Relaxed point defects in Ge3Si5 (Pmma)

Each is one defect in a periodic cell, named by the atoms that it adds and removes. Nearby atoms may have rearranged, and its site needn't be the most stable one. Unless it was free, the lattice is the bulk crystal's, which may come from another functional.

One Ge vacancy (Ge47Si80, charge -2), loosely relaxed in r2SCAN+rVV10:
127
Lattice="7.7942 -7.796 0 -7.7942 -7.796 0 0 0 -22.0647" pbc="T T T"
Ge 0.976 -11.889 -21.361
Ge -3.084 -7.796 -21.445
Ge 0.977 -7.794 -21.383
Ge 5.037 -7.795 -21.437
Ge 0.976 -3.701 -21.362
Ge -2.923 -11.691 -21.326
Ge -2.923 -3.899 -21.326
Ge 0.976 -14.1 -20.019
Ge 0.976 -1.49 -20.019
Ge 0.969 -9.823 -19.922
Ge -2.943 -9.702 -19.928
Ge 4.889 -9.708 -19.927
Ge -2.944 -5.889 -19.929
Ge 4.889 -5.883 -19.927
Ge 0.969 -5.766 -19.922
Ge -0.931 -13.679 -18.496
Ge -0.988 -9.751 -18.485
Ge 2.93 -9.753 -18.488
Ge -4.914 -9.708 -18.494
Ge -4.913 -5.882 -18.494
Ge -0.989 -5.84 -18.486
Ge 2.929 -5.837 -18.488
Ge -0.931 -1.911 -18.496
Si -0.961 -11.71 -17.105
Si 2.91 -11.71 -17.104
Si -4.846 -7.795 -17.054
Si -0.963 -7.795 -17.089
Si 2.911 -7.795 -17.094
Si 6.795 -7.795 -17.054
Si -0.961 -3.881 -17.106
Si 2.91 -3.881 -17.104
Si -2.922 -11.693 -15.768
Si -2.922 -3.897 -15.769
Si 0.974 -11.691 -15.748
Si -6.82 -7.795 -15.739
Si -2.902 -7.795 -15.731
Si 0.976 -7.795 -15.744
Si 4.849 -7.795 -15.733
Si 0.973 -3.899 -15.749
Si 0.974 -13.641 -14.399
Si -2.913 -9.751 -14.403
Si 4.862 -9.751 -14.403
Si 0.975 -9.745 -14.399
Si -2.913 -5.838 -14.403
Si 0.974 -5.845 -14.399
Si 4.862 -5.839 -14.403
Si 0.975 -1.949 -14.399
Si -0.978 -13.64 -13.056
Si -4.867 -9.746 -13.056
Si -0.972 -9.747 -13.05
Si 2.921 -9.747 -13.05
Si -4.867 -5.844 -13.057
Si 2.921 -5.844 -13.05
Si -0.978 -1.95 -13.056
Si -0.972 -5.844 -13.05
Si -0.974 -11.695 -11.706
Si 2.923 -11.695 -11.707
Si -4.868 -7.795 -11.713
Si -0.976 -7.795 -11.709
Si 2.924 -7.795 -11.708
Si 6.817 -7.795 -11.713
Si -0.974 -3.895 -11.707
Si 2.923 -3.895 -11.707
Si -2.923 -11.693 -10.36
Si 0.975 -11.696 -10.361
Si -6.82 -7.795 -10.366
Si -2.924 -7.795 -10.361
Si 0.974 -7.795 -10.363
Si 4.872 -7.795 -10.361
Si -2.923 -3.897 -10.36
Si 0.974 -3.894 -10.362
Si 0.975 -13.644 -9.016
Si -2.924 -9.744 -9.017
Si 0.975 -9.746 -9.02
Si 4.873 -9.743 -9.017
Si -2.924 -5.847 -9.017
Si 0.974 -5.844 -9.02
Si 4.873 -5.847 -9.017
Si 0.975 -1.947 -9.015
Si -0.975 -13.644 -7.667
Si -4.87 -9.743 -7.666
Si -0.974 -9.745 -7.673
Si 2.923 -9.746 -7.673
Si -4.87 -5.847 -7.666
Si -0.974 -5.845 -7.673
Si 2.923 -5.844 -7.673
Si -0.975 -1.946 -7.666
Si -0.977 -11.69 -6.322
Si 2.927 -11.69 -6.321
Si -4.869 -7.795 -6.32
Si -0.971 -7.795 -6.33
Si 2.92 -7.795 -6.332
Si 6.818 -7.795 -6.319
Si -0.978 -3.9 -6.322
Si 2.927 -3.9 -6.321
Si -2.921 -11.693 -4.97
Si 0.974 -11.695 -4.987
Si -6.819 -7.795 -4.981
Si -2.911 -7.794 -4.987
Si 0.975 -7.795 -4.988
Si 4.859 -7.795 -4.988
Si -2.922 -3.896 -4.97
Si 0.974 -3.895 -4.988
Ge 0.974 -13.634 -3.587
Ge -2.94 -9.735 -3.58
Ge 0.975 -9.746 -3.594
Ge 4.891 -9.734 -3.579
Ge -2.94 -5.854 -3.58
Ge 4.891 -5.854 -3.58
Ge 0.975 -5.844 -3.595
Ge 0.974 -1.957 -3.587
Ge -0.961 -13.743 -2.107
Ge -0.972 -9.748 -2.147
Ge 2.923 -9.748 -2.147
Ge -4.883 -9.642 -2.11
Ge -4.883 -5.948 -2.111
Ge -0.972 -5.842 -2.147
Ge 2.923 -5.842 -2.148
Ge -0.961 -1.847 -2.107
Ge -0.981 -11.737 -0.726
Ge 2.93 -11.738 -0.728
Ge -1.025 -7.795 -0.69
Ge 2.981 -7.794 -0.689
Ge -0.981 -3.854 -0.727
Ge 2.93 -3.853 -0.729
Ge -5.358 -7.795 -0.48
Ge 7.311 -7.795 -0.477

One Si vacancy (Ge48Si79, charge +2), relaxed in r2SCAN+rVV10:
127
Lattice="7.7942 -7.796 0 -7.7942 -7.796 0 0 0 -22.0647" pbc="T T T"
Ge -2.959 -11.672 -21.307
Ge 1.005 -11.707 -21.318
Ge -6.824 -7.796 -21.338
Ge -2.929 -7.797 -21.338
Ge 0.973 -7.794 -21.347
Ge 4.867 -7.793 -21.345
Ge -2.952 -3.911 -21.314
Ge 1.008 -3.876 -21.308
Ge 0.977 -9.75 -19.9
Ge 4.866 -9.748 -19.898
Ge 0.979 -5.84 -19.898
Ge 4.865 -5.84 -19.896
Ge 1.005 -13.68 -19.85
Ge -2.97 -9.698 -19.834
Ge -2.957 -5.887 -19.847
Ge 1.016 -1.904 -19.837
Ge -0.977 -13.639 -18.456
Ge 2.921 -9.771 -18.465
Ge -0.974 -9.749 -18.457
Ge -0.973 -5.843 -18.456
Ge 2.921 -5.81 -18.461
Ge -0.976 -1.955 -18.457
Ge -4.875 -9.497 -18.258
Ge -4.874 -6.05 -18.303
Si -0.974 -11.694 -17.068
Si -0.964 -7.797 -17.087
Si 2.924 -7.793 -17.052
Si 6.809 -7.799 -17.089
Si -0.973 -3.899 -17.067
Si 2.922 -11.755 -17.039
Si 2.922 -3.827 -17.037
Si -6.825 -7.805 -15.808
Si -2.915 -7.803 -15.803
Si -2.917 -11.699 -15.726
Si 0.968 -11.694 -15.726
Si 0.977 -7.797 -15.726
Si 4.87 -7.798 -15.725
Si -2.917 -3.897 -15.727
Si 0.969 -3.902 -15.724
Si 1.009 -13.665 -14.433
Si -2.952 -9.733 -14.428
Si 0.973 -9.742 -14.393
Si 4.874 -9.743 -14.392
Si -2.955 -5.866 -14.433
Si 0.971 -5.854 -14.391
Si 4.875 -5.854 -14.391
Si 1.005 -1.936 -14.427
Si -0.964 -13.667 -13.071
Si -4.87 -9.736 -13.054
Si -0.98 -9.726 -13.069
Si -4.87 -5.861 -13.055
Si -0.983 -5.872 -13.069
Si -0.966 -1.929 -13.068
Si 2.924 -9.745 -13.049
Si 2.923 -5.85 -13.049
Si -0.973 -11.696 -11.742
Si 2.924 -11.7 -11.719
Si -4.871 -7.798 -11.707
Si -0.984 -7.799 -11.709
Si 2.922 -7.797 -11.708
Si 6.832 -7.797 -11.71
Si -0.975 -3.901 -11.742
Si 2.923 -3.896 -11.718
Si -2.92 -11.704 -10.38
Si 0.973 -11.689 -10.381
Si -6.814 -7.796 -10.362
Si -2.927 -7.797 -10.363
Si 0.971 -7.798 -10.369
Si 4.875 -7.797 -10.371
Si -2.92 -3.892 -10.38
Si 0.972 -3.907 -10.381
Si 0.971 -13.638 -9.033
Si -2.92 -9.752 -9.034
Si 0.973 -9.747 -9.032
Si 4.873 -9.745 -9.032
Si -2.919 -5.843 -9.033
Si 0.974 -5.848 -9.032
Si 4.872 -5.85 -9.032
Si 0.972 -1.955 -9.035
Si -0.974 -13.642 -7.688
Si -4.871 -9.754 -7.685
Si -0.974 -9.747 -7.688
Si 2.923 -9.748 -7.686
Si -4.871 -5.84 -7.685
Si -0.973 -5.845 -7.688
Si 2.923 -5.846 -7.685
Si -0.973 -1.952 -7.688
Si -0.973 -11.695 -6.346
Si 2.921 -11.692 -6.34
Si -4.872 -7.797 -6.343
Si -0.973 -7.796 -6.349
Si 2.923 -7.797 -6.346
Si 6.818 -7.797 -6.349
Si -0.974 -3.898 -6.345
Si 2.923 -3.902 -6.339
Si -2.918 -11.693 -5.005
Si 0.97 -11.695 -5.002
Si -6.833 -7.796 -5
Si -2.911 -7.796 -5.001
Si 0.973 -7.795 -5.004
Si 4.872 -7.796 -5.004
Si -2.92 -3.9 -5.006
Si 0.97 -3.897 -5.003
Ge 0.969 -13.639 -3.609
Ge -2.921 -9.749 -3.612
Ge 0.971 -9.745 -3.615
Ge 4.874 -9.747 -3.617
Ge -2.919 -5.842 -3.612
Ge 0.971 -5.846 -3.614
Ge 4.874 -5.846 -3.616
Ge 0.97 -1.954 -3.61
Ge -0.968 -9.753 -2.151
Ge -4.872 -9.738 -2.17
Ge 2.924 -9.746 -2.17
Ge -4.871 -5.853 -2.171
Ge 2.924 -5.844 -2.168
Ge -0.984 -1.957 -2.151
Ge -0.985 -13.633 -2.149
Ge -0.967 -5.837 -2.149
Ge -0.98 -11.691 -0.677
Ge 2.925 -11.704 -0.726
Ge -4.876 -7.795 -0.719
Ge -0.976 -7.796 -0.722
Ge 2.92 -7.796 -0.725
Ge 6.812 -7.796 -0.723
Ge -0.972 -3.896 -0.677
Ge 2.922 -3.887 -0.724

One Si vacancy (Ge48Si79, charge -2, atomic moments summing to 1.1 μB), loosely relaxed in r2SCAN+rVV10:
127
Lattice="7.7942 -7.796 0 -7.7942 -7.796 0 0 0 -22.0647" pbc="T T T"
Ge -2.94 -11.658 -21.29
Ge 0.993 -11.723 -21.296
Ge -6.825 -7.8 -21.289
Ge -2.925 -7.8 -21.29
Ge 0.972 -7.795 -21.328
Ge 4.869 -7.794 -21.329
Ge -2.939 -3.926 -21.297
Ge 0.994 -3.862 -21.29
Ge 0.969 -9.753 -19.886
Ge 4.878 -9.752 -19.886
Ge 0.97 -5.837 -19.886
Ge 4.878 -5.837 -19.886
Ge 1.054 -13.669 -19.808
Ge -3.016 -9.715 -19.794
Ge -3.002 -5.873 -19.811
Ge 1.067 -1.92 -19.794
Ge -0.963 -13.662 -18.442
Ge 2.924 -9.771 -18.449
Ge -0.986 -9.728 -18.447
Ge -0.985 -5.865 -18.446
Ge 2.924 -5.811 -18.449
Ge -0.962 -1.932 -18.445
Ge -4.869 -6.152 -18.185
Ge -4.871 -9.401 -18.141
Si 2.923 -11.761 -17.061
Si -0.974 -11.694 -17.074
Si 2.923 -7.792 -17.057
Si -0.974 -3.899 -17.074
Si 2.923 -3.822 -17.057
Si -0.994 -7.798 -17.028
Si 6.841 -7.799 -17.025
Si -6.639 -7.803 -15.972
Si -3.102 -7.802 -15.974
Si -2.924 -11.683 -15.727
Si 0.975 -11.708 -15.729
Si 0.974 -7.797 -15.743
Si 4.871 -7.797 -15.743
Si -2.924 -3.913 -15.729
Si 0.975 -3.887 -15.727
Si 0.984 -13.717 -14.478
Si -2.93 -9.676 -14.473
Si -2.932 -5.922 -14.477
Si 0.981 -1.881 -14.473
Si 0.969 -9.747 -14.403
Si 4.876 -9.747 -14.403
Si 0.969 -5.848 -14.402
Si 4.876 -5.848 -14.402
Si -0.949 -13.653 -13.087
Si 2.922 -9.754 -13.064
Si -4.872 -9.736 -13.111
Si -0.998 -9.738 -13.086
Si -4.872 -5.86 -13.112
Si -1 -5.858 -13.087
Si 2.922 -5.84 -13.064
Si -0.951 -1.943 -13.085
Si -0.974 -11.696 -11.743
Si 2.922 -11.717 -11.741
Si -4.872 -7.798 -11.749
Si -0.982 -7.798 -11.732
Si 2.922 -7.797 -11.728
Si 6.825 -7.797 -11.732
Si -0.976 -3.901 -11.743
Si 2.921 -3.878 -11.739
Si -2.924 -11.693 -10.39
Si 0.974 -11.698 -10.389
Si -6.813 -7.797 -10.389
Si -2.931 -7.797 -10.389
Si 0.969 -7.796 -10.387
Si 4.874 -7.796 -10.386
Si -2.925 -3.902 -10.39
Si 0.973 -3.897 -10.39
Si 0.975 -13.647 -9.04
Si -2.923 -9.744 -9.04
Si 0.974 -9.747 -9.043
Si 4.871 -9.747 -9.044
Si -2.924 -5.851 -9.04
Si 0.973 -5.847 -9.042
Si 4.872 -5.846 -9.042
Si 0.974 -1.948 -9.041
Si -0.974 -13.642 -7.692
Si -4.872 -9.745 -7.69
Si -0.974 -9.748 -7.693
Si 2.923 -9.747 -7.692
Si -4.872 -5.848 -7.689
Si -0.975 -5.845 -7.692
Si 2.923 -5.846 -7.692
Si -0.975 -1.951 -7.693
Si -0.976 -11.695 -6.343
Si 2.923 -11.695 -6.343
Si -4.873 -7.797 -6.339
Si -0.973 -7.797 -6.347
Si 2.922 -7.796 -6.344
Si 6.819 -7.797 -6.348
Si -0.975 -3.898 -6.343
Si 2.922 -3.898 -6.343
Si -2.923 -11.691 -4.999
Si 0.973 -11.698 -5.001
Si -6.826 -7.796 -4.998
Si -2.918 -7.796 -5
Si 0.972 -7.796 -4.999
Si 4.872 -7.796 -5
Si -2.923 -3.901 -4.999
Si 0.973 -3.895 -5
Ge 0.971 -13.642 -3.6
Ge -2.92 -9.744 -3.6
Ge 0.97 -9.749 -3.605
Ge 4.875 -9.746 -3.604
Ge -2.919 -5.848 -3.6
Ge 0.971 -5.843 -3.604
Ge 4.874 -5.846 -3.604
Ge 0.972 -1.95 -3.6
Ge 2.922 -9.752 -2.153
Ge 2.922 -5.837 -2.152
Ge -0.979 -13.636 -2.137
Ge -4.871 -9.733 -2.147
Ge -0.971 -9.749 -2.138
Ge -4.871 -5.858 -2.149
Ge -0.97 -5.841 -2.137
Ge -0.978 -1.953 -2.138
Ge -0.975 -11.691 -0.67
Ge 2.923 -11.704 -0.704
Ge -4.875 -7.795 -0.682
Ge -0.989 -7.795 -0.697
Ge 2.92 -7.795 -0.713
Ge 6.828 -7.795 -0.698
Ge -0.971 -3.896 -0.671
Ge 2.923 -3.886 -0.7

One Si vacancy (Ge48Si79, charge +1, atomic moments summing to 0.4 μB), relaxed in r2SCAN+rVV10:
127
Lattice="7.7942 -7.796 0 -7.7942 -7.796 0 0 0 -22.0647" pbc="T T T"
Ge 0.975 -7.794 -21.352
Ge -2.95 -11.677 -21.315
Ge 0.997 -11.705 -21.328
Ge -6.833 -7.798 -21.345
Ge -2.915 -7.797 -21.349
Ge 4.866 -7.794 -21.349
Ge -2.945 -3.904 -21.324
Ge 1.008 -3.874 -21.316
Ge 0.993 -13.678 -19.859
Ge 0.977 -9.75 -19.903
Ge 4.864 -9.747 -19.897
Ge -2.944 -5.881 -19.861
Ge 0.979 -5.838 -19.901
Ge 4.864 -5.841 -19.896
Ge -2.958 -9.703 -19.846
Ge 1.012 -1.905 -19.84
Ge -0.982 -13.642 -18.453
Ge 2.918 -9.771 -18.466
Ge -0.97 -9.749 -18.459
Ge -0.968 -5.844 -18.456
Ge 2.92 -5.809 -18.462
Ge -0.979 -1.952 -18.456
Ge -4.872 -6.02 -18.361
Ge -4.866 -9.518 -18.308
Si -0.976 -11.694 -17.065
Si -0.946 -7.798 -17.08
Si 2.923 -7.792 -17.052
Si 6.788 -7.799 -17.076
Si -0.975 -3.898 -17.064
Si 2.921 -11.761 -17.043
Si 2.922 -3.821 -17.039
Si -6.842 -7.803 -15.808
Si -2.904 -7.807 -15.812
Si -2.92 -11.694 -15.721
Si 0.969 -11.698 -15.724
Si 0.984 -7.798 -15.726
Si 4.86 -7.799 -15.723
Si -2.921 -3.905 -15.724
Si 0.97 -3.897 -15.721
Si 0.994 -13.668 -14.426
Si -2.944 -9.728 -14.421
Si 0.971 -9.744 -14.39
Si 4.872 -9.748 -14.389
Si -2.948 -5.875 -14.428
Si 0.971 -5.852 -14.39
Si 4.872 -5.852 -14.388
Si 0.992 -1.93 -14.42
Si -0.966 -13.657 -13.062
Si -4.873 -9.741 -13.058
Si -0.982 -9.736 -13.062
Si -4.873 -5.855 -13.06
Si -0.985 -5.862 -13.065
Si -0.968 -1.94 -13.06
Si 2.922 -9.746 -13.048
Si 2.922 -5.849 -13.047
Si -0.975 -11.696 -11.723
Si 2.923 -11.698 -11.713
Si -4.872 -7.797 -11.714
Si -0.983 -7.798 -11.712
Si 2.922 -7.798 -11.703
Si 6.829 -7.798 -11.71
Si -0.978 -3.901 -11.724
Si 2.922 -3.898 -11.712
Si -2.923 -11.699 -10.368
Si 0.973 -11.693 -10.37
Si -6.815 -7.798 -10.364
Si -2.928 -7.797 -10.365
Si 0.969 -7.797 -10.367
Si 4.876 -7.797 -10.367
Si -2.924 -3.897 -10.368
Si 0.972 -3.903 -10.37
Si 0.974 -13.643 -9.027
Si -2.922 -9.747 -9.026
Si 0.976 -9.745 -9.026
Si 4.87 -9.745 -9.026
Si 4.869 -5.85 -9.025
Si -2.922 -5.848 -9.026
Si 0.976 -5.85 -9.026
Si 0.972 -1.952 -9.027
Si -0.975 -13.641 -7.684
Si 2.923 -9.75 -7.679
Si -4.871 -9.747 -7.679
Si -0.973 -9.748 -7.684
Si -4.871 -5.847 -7.679
Si -0.973 -5.846 -7.683
Si 2.923 -5.843 -7.678
Si -0.975 -1.953 -7.683
Si -0.973 -11.695 -6.342
Si 2.923 -11.698 -6.338
Si -4.873 -7.797 -6.335
Si -0.97 -7.797 -6.346
Si 2.924 -7.797 -6.345
Si 6.815 -7.797 -6.348
Si -0.975 -3.9 -6.34
Si 2.923 -3.896 -6.337
Si -2.92 -11.691 -5.004
Si 0.973 -11.697 -5.004
Si -6.834 -7.795 -5.001
Si -2.911 -7.797 -5.002
Si 0.977 -7.796 -5.006
Si 4.871 -7.796 -5.005
Si -2.922 -3.902 -5.003
Si 0.973 -3.896 -5.003
Ge 0.969 -13.64 -3.61
Ge -2.917 -9.746 -3.611
Ge 0.978 -9.748 -3.619
Ge 4.874 -9.747 -3.619
Ge -2.917 -5.847 -3.61
Ge 0.976 -5.845 -3.618
Ge 4.874 -5.845 -3.618
Ge 0.971 -1.951 -3.612
Ge -0.985 -13.634 -2.155
Ge -0.961 -9.751 -2.16
Ge -4.871 -9.739 -2.17
Ge 2.926 -9.747 -2.172
Ge -4.872 -5.854 -2.17
Ge -0.961 -5.833 -2.156
Ge 2.925 -5.846 -2.171
Ge -0.983 -1.957 -2.158
Ge -0.98 -11.69 -0.689
Ge 2.924 -11.705 -0.727
Ge -4.875 -7.796 -0.715
Ge -0.97 -7.794 -0.732
Ge 2.921 -7.796 -0.727
Ge 6.811 -7.797 -0.728
Ge -0.968 -3.893 -0.685
Ge 2.927 -3.888 -0.725

One Si vacancy (Ge48Si79, charge -1, atomic moments summing to 0.5 μB), loosely relaxed in r2SCAN+rVV10:
127
Lattice="7.7942 -7.796 0 -7.7942 -7.796 0 0 0 -22.0647" pbc="T T T"
Ge 0.98 -11.676 -21.332
Ge -6.814 -7.792 -21.288
Ge -2.933 -7.791 -21.284
Ge 0.974 -7.767 -21.336
Ge 4.864 -7.763 -21.333
Ge -2.929 -3.875 -21.329
Ge -2.967 -11.601 -21.245
Ge 1.012 -3.803 -21.242
Ge 1.001 -13.625 -19.866
Ge 0.97 -9.726 -19.899
Ge 4.874 -9.722 -19.894
Ge -2.954 -5.825 -19.865
Ge 0.97 -5.813 -19.884
Ge 4.868 -5.81 -19.881
Ge -3.066 -9.656 -19.71
Ge 1.115 -1.858 -19.708
Ge -0.98 -9.75 -18.456
Ge 2.921 -9.711 -18.456
Ge -0.969 -1.952 -18.451
Ge -0.972 -13.661 -18.443
Ge -4.875 -5.933 -18.38
Ge -0.981 -5.866 -18.442
Ge 2.918 -5.758 -18.441
Ge -4.873 -9.295 -17.945
Si -0.974 -11.707 -17.069
Si 2.922 -11.707 -17.092
Si 2.922 -7.749 -17.056
Si -0.976 -3.911 -17.068
Si -0.958 -7.823 -17.049
Si 6.801 -7.819 -17.046
Si 2.923 -3.785 -17.018
Si -6.734 -7.92 -15.96
Si -3.01 -7.921 -15.96
Si -2.913 -11.723 -15.712
Si 0.984 -11.738 -15.747
Si 0.985 -7.822 -15.739
Si 4.859 -7.822 -15.738
Si -2.934 -3.943 -15.747
Si 0.965 -3.927 -15.712
Si 1.017 -13.774 -14.53
Si -2.964 -5.978 -14.529
Si 0.976 -9.783 -14.406
Si 4.87 -9.784 -14.405
Si -2.909 -9.736 -14.444
Si 0.966 -5.885 -14.393
Si 4.88 -5.885 -14.393
Si 0.962 -1.941 -14.444
Si -0.925 -13.695 -13.115
Si -4.87 -9.758 -13.105
Si -0.978 -9.774 -13.073
Si 2.923 -9.775 -13.063
Si -4.871 -5.902 -13.127
Si -1.023 -5.9 -13.114
Si 2.923 -5.867 -13.058
Si -0.969 -1.977 -13.072
Si -0.957 -11.738 -11.752
Si 2.924 -11.745 -11.757
Si -0.989 -3.942 -11.752
Si -4.872 -7.822 -11.748
Si -0.981 -7.822 -11.736
Si 2.924 -7.819 -11.723
Si 6.827 -7.821 -11.736
Si 2.923 -3.904 -11.74
Si -2.915 -11.716 -10.398
Si 0.983 -11.718 -10.393
Si -6.815 -7.815 -10.389
Si -2.929 -7.816 -10.39
Si 0.97 -7.812 -10.387
Si 4.877 -7.811 -10.386
Si -2.929 -3.924 -10.393
Si 0.968 -3.921 -10.396
Si 0.977 -13.66 -9.042
Si -2.919 -9.763 -9.046
Si 0.974 -9.762 -9.045
Si 4.874 -9.763 -9.047
Si -2.923 -5.865 -9.042
Si 0.973 -5.863 -9.041
Si 4.874 -5.86 -9.041
Si 0.971 -1.967 -9.046
Si -0.972 -13.646 -7.691
Si -4.871 -9.753 -7.692
Si -0.973 -9.755 -7.691
Si 2.924 -9.749 -7.696
Si -4.87 -5.852 -7.69
Si -0.975 -5.85 -7.691
Si 2.923 -5.851 -7.693
Si -0.974 -1.958 -7.691
Si -0.974 -11.698 -6.339
Si 2.923 -11.695 -6.345
Si -4.871 -7.796 -6.343
Si -0.97 -7.799 -6.347
Si 2.922 -7.797 -6.345
Si 6.818 -7.798 -6.347
Si -0.975 -3.901 -6.34
Si 2.924 -3.901 -6.343
Si -2.923 -11.685 -4.995
Si 0.975 -11.689 -4.999
Si -6.826 -7.788 -4.998
Si -2.916 -7.785 -4.998
Si 0.975 -7.787 -4.997
Si 4.87 -7.783 -4.999
Si -2.924 -3.889 -4.999
Si 0.975 -3.892 -4.999
Ge 0.963 -13.63 -3.596
Ge -2.923 -9.73 -3.602
Ge 0.969 -9.738 -3.605
Ge 4.877 -9.732 -3.606
Ge -2.91 -5.831 -3.597
Ge 0.973 -5.834 -3.597
Ge 4.874 -5.832 -3.594
Ge 0.973 -1.94 -3.604
Ge 2.923 -9.734 -2.16
Ge -4.871 -5.847 -2.157
Ge -0.984 -13.603 -2.118
Ge -4.874 -9.726 -2.145
Ge -0.976 -9.718 -2.142
Ge -0.962 -5.806 -2.12
Ge 2.922 -5.819 -2.14
Ge -0.974 -1.922 -2.141
Ge 2.924 -11.689 -0.72
Ge -1.007 -11.643 -0.661
Ge -4.873 -7.782 -0.688
Ge -0.992 -7.77 -0.69
Ge 2.92 -7.78 -0.715
Ge 6.83 -7.77 -0.689
Ge 2.92 -3.867 -0.681
Ge -0.945 -3.848 -0.662

One interstitial Ge atom (Ge49Si80, charge +2), relaxed in r2SCAN+rVV10:
129
Lattice="7.7942 -7.796 0 -7.7942 -7.796 0 0 0 -22.0647" pbc="T T T"
Ge -2.858 -11.752 -21.346
Ge 0.974 -11.691 -21.342
Ge -4.877 -9.732 -21.322
Ge 0.972 -7.793 -21.343
Ge 4.87 -7.793 -21.343
Ge -6.891 -7.735 -21.341
Ge -2.861 -7.734 -21.343
Ge 0.907 -3.954 -21.346
Ge -2.928 -3.894 -21.343
Ge 0.967 -13.61 -19.868
Ge 0.993 -9.742 -19.91
Ge 4.84 -9.741 -19.91
Ge 0.966 -5.873 -19.87
Ge 4.87 -5.874 -19.869
Ge -2.925 -5.814 -19.869
Ge -2.775 -9.747 -19.81
Ge 0.819 -1.951 -19.807
Ge -0.979 -13.643 -18.426
Ge -4.875 -9.745 -18.403
Ge 2.917 -9.743 -18.436
Ge 2.917 -5.853 -18.435
Ge -4.876 -5.835 -18.433
Ge -0.98 -5.847 -18.427
Ge -0.858 -9.745 -18.341
Ge -1.103 -1.947 -18.342
Si -0.966 -11.718 -17.013
Si 2.918 -11.688 -17.044
Si -4.876 -7.774 -17.04
Si -0.966 -7.772 -17.013
Si 2.918 -7.797 -17.046
Si 6.802 -7.772 -17.012
Si -0.99 -3.92 -17.015
Si 2.917 -3.918 -17.038
Si -2.928 -11.69 -15.704
Si 0.984 -11.699 -15.693
Si -6.824 -7.796 -15.704
Si -2.928 -7.796 -15.704
Si 0.984 -7.787 -15.694
Si 4.852 -7.787 -15.694
Si -2.94 -3.903 -15.694
Si 0.969 -3.892 -15.702
Si 0.978 -13.646 -14.361
Si -2.93 -9.743 -14.369
Si 0.973 -9.742 -14.366
Si 4.863 -9.743 -14.367
Si -2.936 -5.849 -14.362
Si 0.978 -5.84 -14.362
Si 4.858 -5.84 -14.362
Si 0.971 -1.946 -14.367
Si -0.98 -13.639 -13.035
Si -4.876 -9.742 -13.028
Si -0.979 -9.742 -13.034
Si 2.918 -9.742 -13.027
Si -4.876 -5.848 -13.019
Si -0.979 -5.843 -13.035
Si 2.918 -5.84 -13.019
Si -0.98 -1.947 -13.033
Si -0.979 -11.691 -11.7
Si 2.918 -11.691 -11.694
Si -4.877 -7.795 -11.693
Si -0.978 -7.792 -11.701
Si 2.918 -7.793 -11.693
Si 6.815 -7.793 -11.702
Si -0.979 -3.895 -11.699
Si 2.918 -3.893 -11.693
Si -2.926 -11.691 -10.361
Si 0.968 -11.691 -10.361
Si -6.826 -7.791 -10.363
Si -2.926 -7.791 -10.364
Si 0.967 -7.792 -10.362
Si 4.868 -7.792 -10.363
Si -2.927 -3.895 -10.362
Si 0.969 -3.896 -10.362
Si 0.969 -13.639 -9.027
Si -2.927 -9.74 -9.033
Si 0.97 -9.741 -9.031
Si 4.867 -9.741 -9.031
Si -2.927 -5.843 -9.028
Si 0.969 -5.844 -9.027
Si 4.867 -5.844 -9.028
Si 0.969 -1.945 -9.033
Si -0.979 -13.637 -7.689
Si -4.876 -9.741 -7.696
Si -0.981 -9.74 -7.7
Si 2.919 -9.741 -7.694
Si -4.875 -5.842 -7.691
Si -0.979 -5.842 -7.689
Si 2.918 -5.842 -7.691
Si -0.976 -1.945 -7.699
Si -0.98 -11.683 -6.361
Si 2.918 -11.688 -6.357
Si -4.874 -7.793 -6.359
Si -0.981 -7.797 -6.361
Si 2.919 -7.792 -6.358
Si 6.817 -7.797 -6.362
Si -0.976 -3.887 -6.361
Si 2.918 -3.892 -6.357
Si -2.927 -11.689 -5.028
Si 0.966 -11.679 -5.031
Si -6.823 -7.791 -5.031
Si -2.928 -7.794 -5.027
Si 0.966 -7.8 -5.033
Si 4.871 -7.802 -5.031
Si -2.922 -3.883 -5.031
Si 0.971 -3.894 -5.026
Ge 0.947 -13.633 -3.661
Ge -2.904 -5.836 -3.661
Ge 0.948 -5.85 -3.658
Ge 4.889 -5.85 -3.659
Ge -2.902 -9.742 -3.642
Ge 0.979 -9.739 -3.636
Ge 4.859 -9.741 -3.635
Ge 0.946 -1.942 -3.645
Ge 2.919 -5.952 -2.259
Ge -4.876 -5.731 -2.264
Ge -0.979 -13.641 -2.191
Ge -4.877 -9.741 -2.223
Ge -0.964 -9.741 -2.189
Ge 2.918 -9.739 -2.181
Ge -0.98 -5.843 -2.19
Ge -0.991 -1.947 -2.192
Ge -0.942 -11.692 -0.762
Ge -0.945 -7.793 -0.759
Ge 6.785 -7.795 -0.762
Ge -4.876 -7.667 -0.802
Ge 2.922 -4.016 -0.799
Ge -1.01 -3.894 -0.76
Ge 2.921 -11.667 -0.727
Ge 2.921 -7.814 -0.725
